Relaxed crystal structures

Dy4CoCd (F-43m), relaxed in r2SCAN:
{"group": "F-43m", "cell": {"a": 13.33}, "sites": [["Dy", "16e", 0.0964, 0.0964, 0.0964], ["Dy", "24f", 0.3109, 0, 0], ["Dy", "24g", 0.5615, 0.25, 0.25], ["Co", "16e", 0.8905, 0.8905, 0.8905], ["Cd", "16e", 0.3298, 0.3298, 0.3298]]}

Dy4NiIn (F-43m), relaxed in r2SCAN:
{"group": "F-43m", "cell": {"a": 13.487}, "sites": [["Dy", "16e", 0.0982, 0.0982, 0.0982], ["Dy", "24f", 0.3118, 0, 0], ["Dy", "24g", 0.5619, 0.25, 0.25], ["Ni", "16e", 0.8926, 0.8926, 0.8926], ["In", "16e", 0.3324, 0.3324, 0.3324]]}

Dy4NiZn (F-43m), relaxed in r2SCAN:
{"group": "F-43m", "cell": {"a": 13.194}, "sites": [["Dy", "16e", 0.1023, 0.1023, 0.1023], ["Dy", "24f", 0.3137, 0, 0], ["Dy", "24g", 0.5587, 0.25, 0.25], ["Ni", "16e", 0.8933, 0.8933, 0.8933], ["Zn", "16e", 0.3272, 0.3272, 0.3272]]}

Dy4NiTl (F-43m), relaxed in r2SCAN:
{"group": "F-43m", "cell": {"a": 13.505}, "sites": [["Dy", "16e", 0.0985, 0.0985, 0.0985], ["Dy", "24f", 0.3105, 0, 0], ["Dy", "24g", 0.5626, 0.25, 0.25], ["Ni", "16e", 0.8929, 0.8929, 0.8929], ["Tl", "16e", 0.3357, 0.3357, 0.3357]]}

Dy4NiHg (F-43m), relaxed in r2SCAN:
{"group": "F-43m", "cell": {"a": 13.345}, "sites": [["Dy", "16e", 0.1007, 0.1007, 0.1007], ["Dy", "24f", 0.3126, 0, 0], ["Dy", "24g", 0.5608, 0.25, 0.25], ["Ni", "16e", 0.893, 0.893, 0.893], ["Hg", "16e", 0.335, 0.335, 0.335]]}

Dy4NiAl (F-43m), relaxed in r2SCAN:
{"group": "F-43m", "cell": {"a": 13.3}, "sites": [["Dy", "16e", 0.1003, 0.1003, 0.1003], ["Dy", "24f", 0.3135, 0, 0], ["Dy", "24g", 0.559, 0.25, 0.25], ["Ni", "16e", 0.8928, 0.8928, 0.8928], ["Al", "16e", 0.3268, 0.3268, 0.3268]]}

Dy4MgCo (F-43m), relaxed in r2SCAN:
{"group": "F-43m", "cell": {"a": 13.476}, "sites": [["Dy", "16e", 0.0936, 0.0936, 0.0936], ["Dy", "24f", 0.3118, 0, 0], ["Dy", "24g", 0.5637, 0.25, 0.25], ["Mg", "16e", 0.3287, 0.3287, 0.3287], ["Co", "16e", 0.8904, 0.8904, 0.8904]]}

Dy4CoAl (F-43m), relaxed in r2SCAN:
{"group": "F-43m", "cell": {"a": 13.226}, "sites": [["Dy", "16e", 0.099, 0.099, 0.099], ["Dy", "24f", 0.3113, 0, 0], ["Dy", "24g", 0.5587, 0.25, 0.25], ["Co", "16e", 0.8904, 0.8904, 0.8904], ["Al", "16e", 0.3267, 0.3267, 0.3267]]}
